Relaxed structures from a DFT study of the aqueous cleavage of the Si-Si bond of Si(SiH3)F2-SiH3 (a cluster model of silicon) by HF; 6 further explicit waters

They can include metastable forms and fragments. Learned potentials proposed many of the starting structures.

The reactants' complex (3 F, 19 H, 6 O and 3 Si atoms, singlet), relaxed in B3LYP-D4 in a continuum of water:
31
pbc="F F F"
F 1.858 1.591 -1.52
Si 2.212 0.001 -1.39
F 3.803 0.057 -1.84
Si 1.188 -1.282 -3.068
Si 2.276 -0.661 0.86
F -0.168 -0.08 -0.779
O -1.174 3.511 -0.01
O -1.422 1.147 0.976
O -1.097 2.009 -2.29
O -1.03 -2.21 2.831
O -0.78 0.422 3.325
O -1.259 -2.355 0.104
H 2.184 -1.676 -4.102
H 0.102 -0.52 -3.733
H 0.63 -2.52 -2.471
H 1.654 0.381 1.713
H 3.684 -0.852 1.304
H 1.555 -1.944 1.035
H -0.869 0.615 0.292
H -0.317 3.942 0.13
H -1.129 3.114 -0.919
H -1.113 0.922 1.936
H -1.295 2.131 0.742
H -1.989 1.797 -2.603
H -0.782 1.192 -1.841
H -1.837 -2.584 3.215
H -1.151 -2.282 1.849
H -0.846 -0.567 3.212
H 0.154 0.597 3.525
H -2.18 -2.36 -0.2
H -0.866 -1.537 -0.284

The products' complex (3 F, 19 H, 6 O and 3 Si atoms, singlet), relaxed in B3LYP-D4 in a continuum of water:
31
pbc="F F F"
F -0.632 0.198 3.151
Si -0.292 1.335 1.899
F 0.483 2.3 2.989
Si -2.599 1.621 1.562
Si -1.515 -1.582 -0.865
F 0.086 2.504 0.659
O 2.744 -2.337 -0.548
O -0.72 2.613 -1.933
O 0.866 0.719 -3.005
O 1.27 -2.347 1.808
O 2.219 0.164 -0.909
O 0.693 0.235 1.106
H -3.158 2.444 2.675
H -3.326 0.322 1.585
H -2.953 2.31 0.291
H -1.71 -0.12 -1.004
H -0.18 -1.964 -1.379
H -2.56 -2.286 -1.652
H 1.41 1.135 -3.692
H 2.334 -2.924 -1.201
H 2.224 -2.466 0.281
H -1.656 2.36 -1.938
H 0.249 1.431 -2.683
H 2.456 -0.83 -0.876
H -0.462 2.586 -0.986
H 1.777 -2.495 2.622
H 0.509 -2.947 1.872
H 1.697 0.361 -1.777
H -1.636 -1.974 0.559
H 1.575 0.295 -0.112
H 0.807 -0.66 1.502

An intermediate (3 F, 19 H, 6 O and 3 Si atoms, singlet), relaxed in B3LYP-D4 in a continuum of water:
31
pbc="F F F"
F 1.895 0.938 0.94
Si 1.679 0.346 -0.709
F 1.334 -0.232 -2.368
Si 1.763 -1.907 -0.025
Si 3.526 1.533 -1.552
F 0.222 1.15 -0.754
O -2.513 1.64 -0.402
O -1.644 -1.645 1.597
O -2.416 1.95 2.285
O -1.118 -1.327 -2.751
O -0.158 0.404 2.632
O -2.579 -0.886 -0.668
H 1.81 -2.099 1.45
H 0.613 -2.691 -0.551
H 2.999 -2.522 -0.591
H 4.244 2.347 -0.533
H 4.511 0.582 -2.141
H 3.097 2.449 -2.646
H -0.986 -2.272 -2.925
H -2.605 0.149 -0.571
H -2.531 1.809 0.579
H -2.264 2.863 2.572
H -1.052 -0.952 1.987
H 0.183 0.265 3.529
H -1.574 1.472 2.479
H -1.968 -1.099 -1.461
H -0.213 -0.951 -2.656
H 0.623 0.635 2.081
H -1.578 1.764 -0.644
H -2.158 -1.24 0.198
H -1.14 -2.473 1.619

An intermediate (3 F, 19 H, 6 O and 3 Si atoms, singlet), relaxed in B3LYP-D4 in a continuum of water:
31
pbc="F F F"
F 0.521 1.24 -0.071
Si 0.446 1.469 1.515
F -0.092 2.977 1.684
Si -0.627 -0.127 2.821
Si -3.228 1.547 1.048
F 1.993 1.646 1.948
O 1.609 -1.161 -2.643
O 3.455 -0.162 -0.783
O -1.833 -0.532 -1.085
O -0.359 0.674 -3.141
O 1.731 -1.218 1.078
O 0.189 -2.106 -0.773
H -1.121 -1.237 1.986
H 0.381 -0.64 3.79
H -1.721 0.513 3.586
H -4.081 2.363 0.079
H -4.365 0.798 1.733
H -3.03 2.624 2.101
H -2.106 0.108 -0.348
H 0.774 -1.796 -1.583
H 2.311 -0.727 -2.107
H 3.529 0.802 -0.701
H 4.369 -0.477 -0.871
H -2.648 -0.996 -1.335
H -0.981 0.303 -2.474
H 0.995 -0.436 -2.926
H -0.814 0.588 -3.992
H 2.138 -1.823 1.718
H 2.465 -0.875 0.513
H 0.74 -1.827 0.041
H -0.641 -1.511 -0.808
